Relaxed surfaces of GaV2O4 (Fd-3m)

Miller indices refer to the conventional cell with roughly a = 8.4 Å. A slab's termination, or an adsorbate's site, needn't be the most stable one. Unless it was free, the lattice is the bulk crystal's, which may come from another functional.

A (100) slab (6 Ga, 24 O and 12 V atoms, net moment 0.2 μB), relaxed in r2SCAN with the first 14 atoms held:
42
Lattice="5.9322 0 0 0.1319 5.9307 0 0 0 25.9908" pbc="T T F"
O 0.039 0.006 11.428
O 3.059 5.924 11.428
V 1.516 1.483 11.451
O 0.105 2.972 11.475
O 2.993 2.959 11.475
V 1.582 4.448 11.451
Ga 4.449 0 12.488
O 1.523 1.522 13.502
O 4.489 1.522 13.549
V 0.066 2.965 13.526
V 3.032 2.965 13.526
O 1.575 4.409 13.502
O 4.541 4.409 13.549
Ga 1.483 0 14.563
O 5.876 2.95 7.346
O 3.203 2.963 7.341
V 4.521 1.455 7.432
O 3.324 5.918 7.42
O 5.883 5.905 7.45
V 4.562 4.45 7.471
Ga 1.578 2.935 8.229
O 1.555 1.418 9.383
O 4.516 1.381 9.419
O 1.63 4.447 9.375
O 4.568 4.495 9.44
V 0.209 5.867 9.398
V 3.104 5.915 9.357
Ga 4.515 2.929 10.438
O 5.871 0.044 15.6
O 3.028 0.053 15.569
V 4.454 1.565 15.579
O 3.047 3.023 15.603
O 5.955 3.011 15.576
V 4.539 4.484 15.644
Ga 1.529 2.982 16.707
V 2.965 0.007 17.534
V 0.097 0.018 17.579
O 4.543 1.403 17.594
O 1.51 1.391 17.67
O 1.578 4.558 17.677
O 4.629 4.595 17.671
Ga 4.54 2.947 18.946

A (111) slab (6 Ga, 24 O and 12 V atoms, net moment 1.9 μB), relaxed in r2SCAN with the first 16 atoms held:
42
Lattice="5.8661 0 0 2.9328 5.1565 0 0 0 28.4311" pbc="T T F"
Ga 7.332 4.209 11.502
V 1.466 0.758 12.105
Ga 4.399 2.465 12.708
O 2.9 1.566 13.33
O 5.898 1.566 13.329
O 4.399 4.216 13.319
O 7.332 4.163 13.356
V 1.466 2.427 14.517
V 2.932 5.005 14.517
V 5.865 5.005 14.517
O 4.399 0.637 15.715
O 1.466 0.691 15.678
O 2.899 3.288 15.705
O 5.898 3.288 15.705
Ga 4.399 2.389 16.326
V 7.332 4.095 16.929
V 4.401 2.549 7.485
Ga 7.345 4.202 7.455
O 4.43 0.852 8.492
O 3 3.363 8.617
O 5.81 3.394 8.568
O 1.479 0.91 8.745
V 5.847 1.64 9.657
V 2.936 1.67 9.67
V 4.419 4.28 9.738
O 4.414 2.503 10.848
O 2.924 0.003 10.892
O 1.435 2.452 10.903
O 2.963 5.119 10.896
Ga 1.466 0.646 17.518
O 1.466 2.4 18.162
O 4.399 2.377 18.195
O 2.894 4.912 18.174
O 5.903 4.912 18.174
V 4.399 0.645 19.379
V 2.922 3.196 19.4
V 5.875 3.196 19.4
O 7.332 4.029 20.298
O 2.983 1.487 20.447
O 5.814 1.487 20.447
O 4.399 3.972 20.45
Ga 1.466 0.589 20.656

A (311) slab (10 Ga, 40 O and 20 V atoms, net moment 0.5 μB), relaxed in r2SCAN with the first 24 atoms held:
70
Lattice="5.9322 0 0 -2.7682 9.8157 0 0 0 27.078" pbc="T T F"
V 1.582 4.908 11.671
O 1.523 1.389 12.293
O 4.489 1.37 12.335
O 0.171 6.267 12.279
O 3.059 6.256 12.273
Ga -1.285 9.377 12.61
V 0.066 2.688 12.924
V 3.032 2.688 12.924
V 1.648 7.595 12.924
Ga -1.351 5.813 13.237
O 1.575 4.005 13.513
O 4.541 3.986 13.555
O 0.237 8.935 13.574
O 3.125 8.923 13.569
V 4.482 0.467 14.177
O 0.027 1.815 14.78
O 3.071 1.827 14.785
O -1.311 6.745 14.841
O 1.655 6.764 14.799
Ga 1.615 4.937 15.117
V 4.548 3.155 15.43
V 0.198 8.063 15.43
V 3.164 8.063 15.43
Ga 1.549 1.373 15.743
Ga 1.782 8.381 7.185
O 4.48 0.655 7.406
O 1.5 0.628 7.507
V 0.007 1.71 8.027
V 3.05 1.71 8.006
V -1.064 6.739 8.016
Ga 1.044 4.936 8.186
O 4.483 3.036 8.49
O 1.519 3.06 8.572
O 3.308 7.957 8.585
O 0.19 8.125 8.62
V -1.244 9.364 9.155
O 0.081 0.883 9.835
O 2.916 0.945 9.837
O -1.388 5.816 9.787
O 1.631 5.781 9.86
Ga 4.472 3.978 10.073
V 0.175 7.123 10.407
V 3.104 7.133 10.398
V 1.489 2.269 10.462
Ga 4.458 0.428 10.738
O -1.305 8.449 10.992
O 1.67 8.423 11.043
O 0.077 3.583 11.063
O 2.983 3.559 11.085
O -1.251 9.36 15.996
O 1.699 9.391 16.021
O 3.159 4.447 16.056
O 0.055 4.477 16.054
V -1.341 5.864 16.678
O 0.052 7.271 17.229
O 1.577 2.404 17.292
O 4.558 2.382 17.274
O 3.308 7.241 17.276
Ga 4.491 0.502 17.68
V -1.266 8.584 17.825
V 0.135 3.639 18.099
V 3.071 3.629 18.099
O 1.613 4.844 18.313
O 4.568 4.814 18.307
O 0.185 0.093 18.482
O 2.866 0.078 18.475
Ga 1.672 6.803 18.771
V 1.54 1.438 19.028
O 0.194 2.741 19.531
O 2.98 2.7 19.492
